Relaxed point defects in YNiSi (I41md)

Each is one defect in a periodic cell, named by the atoms that it adds and removes. Nearby atoms may have rearranged, and its site needn't be the most stable one. Unless it was free, the lattice is the bulk crystal's, which may come from another functional.

One Y vacancy (Ni18Si18Y17), relaxed in r2SCAN:
53
Lattice="5.9962 5.9962 6.7726 5.9962 -5.9962 6.7726 23.9849 0 13.5452" pbc="T T T"
Ni 1.939 0 2.175
Y 3.983 -1.997 3.392
Y 3.983 1.997 3.392
Si 5.996 0 4.48
Ni 8 0 5.588
Y 9.997 -1.995 6.774
Y 9.997 1.995 6.774
Si 7.976 -3.995 7.874
Si 8.01 0 7.891
Si 11.992 0 7.888
Si 7.976 3.995 7.874
Ni 7.996 -2.008 8.983
Ni 11.992 -1.996 9.02
Ni 7.996 2.008 8.983
Ni 11.992 1.996 9.02
Y 10.003 0 10.178
Y 13.982 0 10.178
Si 11.992 -2.017 11.315
Si 15.994 -1.978 11.273
Si 11.992 2.017 11.315
Si 15.994 1.978 11.273
Ni 13.998 -2.018 12.378
Ni 17.989 -2.002 12.376
Ni 13.998 2.018 12.378
Ni 17.989 2.002 12.376
Y 19.984 -4.001 13.546
Y 19.984 4.001 13.546
Y 15.972 0 13.555
Y 20.005 0 13.555
Si 22.005 -2.002 14.646
Si 22.005 2.002 14.646
Si 17.989 -2.007 14.669
Si 17.989 2.007 14.669
Ni 17.989 0 15.739
Ni 22.045 0 15.72
Ni 21.985 -3.988 15.756
Ni 21.985 3.988 15.756
Y 20.002 -1.997 16.938
Y 23.985 -2.017 16.939
Y 20.002 1.997 16.938
Y 23.985 2.017 16.939
Si 25.98 -4.018 18.045
Si 21.992 0 18.022
Si 25.978 0 18.022
Si 25.98 4.018 18.045
Ni 23.985 0 19.14
Ni 27.978 0 19.133
Ni 27.976 -3.978 19.15
Ni 27.976 3.978 19.15
Y 29.981 -1.976 20.319
Y 29.981 1.976 20.319
Si 27.968 0 21.436
Y 29.981 0 23.701

One Ni vacancy (Ni17Si18Y18), relaxed in r2SCAN:
53
Lattice="5.9962 5.9962 6.7726 5.9962 -5.9962 6.7726 23.9849 0 13.5452" pbc="T T T"
Ni 1.994 0 2.197
Si 5.996 0 4.508
Ni 7.987 0 5.617
Y 9.971 -1.98 6.785
Y 9.971 1.98 6.785
Si 7.996 -3.995 7.886
Si 7.957 0 7.901
Si 7.996 3.995 7.886
Si 11.992 0 8.005
Ni 7.973 -2.003 8.99
Ni 11.992 -2.013 8.973
Ni 7.973 2.003 8.99
Ni 11.992 2.013 8.973
Y 10.01 -3.987 10.154
Y 13.975 -3.987 10.154
Y 9.95 0 10.171
Y 14.035 0 10.171
Y 17.989 0 10.19
Y 10.01 3.987 10.154
Y 13.975 3.987 10.154
Si 11.992 -1.989 11.256
Si 16.007 -2.036 11.28
Si 11.992 1.989 11.256
Si 16.007 2.036 11.28
Ni 13.993 -1.997 12.364
Ni 17.989 -2.043 12.368
Ni 13.993 1.997 12.364
Ni 17.989 2.043 12.368
Y 23.985 0 13.548
Y 15.987 0 13.555
Y 19.99 0 13.555
Si 17.989 -1.998 14.639
Si 17.989 1.998 14.639
Si 21.986 -2.002 14.658
Si 21.986 2.002 14.658
Ni 21.991 0 15.742
Ni 22.008 -3.993 15.763
Ni 17.989 0 15.754
Ni 22.008 3.993 15.763
Y 23.985 -1.939 16.947
Y 23.985 1.939 16.947
Si 21.903 0 18.001
Si 26.067 0 18.001
Si 25.967 -3.96 18.052
Si 25.967 3.96 18.052
Ni 27.981 -3.999 19.136
Ni 27.981 3.999 19.136
Ni 27.991 0 19.162
Y 26.007 -1.98 20.33
Y 29.981 -2.011 20.322
Y 26.007 1.98 20.33
Y 29.981 2.011 20.322
Si 28.02 0 21.446

One Si vacancy (Ni18Si17Y18), relaxed in r2SCAN:
53
Lattice="5.9962 5.9962 6.7726 5.9962 -5.9962 6.7726 23.9849 0 13.5452" pbc="T T T"
Ni 1.994 0 2.232
Y 4.004 -2 3.394
Y 4.004 2 3.394
Si 5.996 0 4.504
Ni 7.987 0 5.608
Si 8.007 -3.996 7.891
Si 8.004 0 7.895
Si 8.007 3.996 7.891
Ni 8.058 -1.995 8.979
Ni 11.992 -1.97 8.984
Ni 8.058 1.995 8.979
Ni 11.992 1.97 8.984
Y 13.985 -3.997 10.166
Y 10.016 0 10.166
Y 13.969 0 10.166
Y 17.989 0 10.169
Y 13.985 3.997 10.166
Si 11.992 -1.99 11.287
Si 15.986 -2.004 11.267
Si 11.992 1.99 11.287
Si 15.986 2.004 11.267
Ni 13.992 -1.996 12.375
Ni 17.989 -2.006 12.361
Ni 13.992 1.996 12.375
Ni 17.989 2.006 12.361
Y 16.02 -3.997 13.544
Y 19.957 -3.997 13.544
Y 15.987 0 13.546
Y 19.991 0 13.546
Y 16.02 3.997 13.544
Y 19.957 3.997 13.544
Y 23.985 0 13.586
Si 17.989 -2.005 14.644
Si 17.989 2.005 14.644
Si 21.974 -2 14.664
Si 21.974 2 14.664
Ni 21.923 -4.001 15.752
Ni 17.989 0 15.753
Ni 21.991 0 15.777
Ni 21.923 4.001 15.752
Y 23.985 -1.989 16.945
Y 23.985 1.989 16.945
Si 25.988 -3.992 18.04
Si 25.988 3.992 18.04
Si 21.978 0 18.066
Si 25.991 0 18.066
Ni 27.982 -4.001 19.148
Ni 27.982 4.001 19.148
Ni 23.985 0 19.154
Ni 27.99 0 19.153
Y 29.981 -2.009 20.332
Y 29.981 2.009 20.332
Si 27.974 0 21.44
